Relaxed structures: Ta(110) on KTaO3(110) (cubic perovskite structure)

The metal film is strained to fit the substrate, and the learned potential PET-MAD placed it. DFT then relaxed the substrate's upper half and the film's two nearest planes, with the rest of the film rigid.

The interface (6 K, 18 O and 30 Ta atoms), relaxed in r2SCAN+rVV10:
54
Lattice="-5.6299 0 0 0 -7.9619 0 0 0 27.9392" pbc="T T F"
O -1.664 -5.971 5.5
O -1.664 -1.99 5.5
K -0.127 -3.981 6.348
K -0.127 0 6.348
O -3.111 -3.981 6.815
O -3.111 0 6.815
Ta -2.76 -5.972 6.911
Ta -2.76 -1.991 6.911
O -4.484 -5.971 8.116
O -4.484 -1.99 8.116
O -1.571 -5.971 8.311
O -1.571 -1.99 8.311
Ta 0 -5.971 9.638
K -2.815 -3.981 9.638
O 0 -3.981 9.638
Ta 0 -1.991 9.638
K -2.815 0 9.638
O 0 0 9.638
O -1.453 -1.959 11.048
O -4.275 -5.976 11.082
O -1.438 -6.028 11.091
O -4.274 -1.984 11.111
K -0.053 -3.977 12.286
K -0.075 -0.002 12.28
Ta -2.86 -5.912 12.44
O -2.84 -3.994 12.421
Ta -2.813 -1.945 12.472
O -2.996 -7.952 12.608
O -1.16 -2.03 13.712
O -1.485 -6.331 13.901
Ta -3.339 -7.457 15.021
Ta -5.269 -2.062 15.213
Ta -1.432 -4.774 15.338
Ta -2.483 -2.141 15.347
Ta -0.477 -7.365 15.391
Ta -4.231 -4.702 15.362
Ta -5.21 -6.061 17.641
Ta -2.399 -6.082 17.578
Ta -0.526 -3.409 17.648
Ta -1.467 -0.775 17.632
Ta -4.28 -0.744 17.578
Ta -3.353 -3.415 17.679
Ta -3.343 -7.398 19.968
Ta -0.528 -7.398 19.968
Ta -4.281 -4.744 19.968
Ta -1.466 -4.744 19.968
Ta -5.219 -2.09 19.968
Ta -2.404 -2.09 19.968
Ta -5.219 -6.071 22.298
Ta -2.404 -6.071 22.298
Ta -3.343 -3.417 22.298
Ta -0.528 -3.417 22.298
Ta -4.281 -0.763 22.298
Ta -1.466 -0.763 22.298

The substrate's slab alone (6 K, 18 O and 6 Ta atoms), relaxed in r2SCAN+rVV10:
30
Lattice="-5.6299 0 0 0 -7.9619 0 0 0 27.9392" pbc="T T F"
O -1.664 -5.971 5.5
O -1.664 -1.99 5.5
K -0.127 -3.981 6.348
K -0.127 0 6.348
O -3.111 -3.981 6.815
O -3.111 0 6.815
Ta -2.76 -5.972 6.911
Ta -2.76 -1.991 6.911
O -4.484 -5.971 8.116
O -4.484 -1.99 8.116
O -1.571 -5.971 8.311
O -1.571 -1.99 8.311
Ta 0 -5.971 9.638
K -2.815 -3.981 9.638
O 0 -3.981 9.638
Ta 0 -1.991 9.638
K -2.815 0 9.638
O 0 0 9.638
O -1.574 -5.971 10.961
O -1.574 -1.99 10.961
O -4.489 -5.971 11.164
O -4.489 -1.991 11.164
Ta -2.761 -5.971 12.362
Ta -2.761 -1.99 12.362
O -3.111 -3.981 12.457
O -3.111 0 12.457
K -0.128 -3.981 12.93
K -0.128 0.001 12.93
O -1.669 -5.971 13.775
O -1.669 -1.99 13.775

The strained film alone (24 Ta atoms), relaxed in r2SCAN+rVV10:
24
Lattice="-5.6299 0 0 0 -7.9619 0 0 0 27.9392" pbc="T T F"
Ta -3.878 -7.074 15.747
Ta -1.063 -7.074 15.747
Ta -4.816 -4.42 15.747
Ta -2.001 -4.42 15.747
Ta -2.94 -1.766 15.747
Ta -0.125 -1.766 15.747
Ta -2.939 -5.748 18.028
Ta -0.124 -5.748 18.028
Ta -3.878 -3.094 18.028
Ta -1.063 -3.094 18.028
Ta -4.816 -0.44 18.028
Ta -2.001 -0.44 18.028
Ta -3.876 -7.078 20.358
Ta -1.061 -7.078 20.358
Ta -4.814 -4.424 20.358
Ta -1.999 -4.424 20.358
Ta -2.938 -1.77 20.358
Ta -0.123 -1.77 20.358
Ta -2.938 -5.751 22.688
Ta -0.123 -5.751 22.688
Ta -3.876 -3.097 22.688
Ta -1.061 -3.097 22.688
Ta -4.814 -0.443 22.688
Ta -1.999 -0.443 22.688
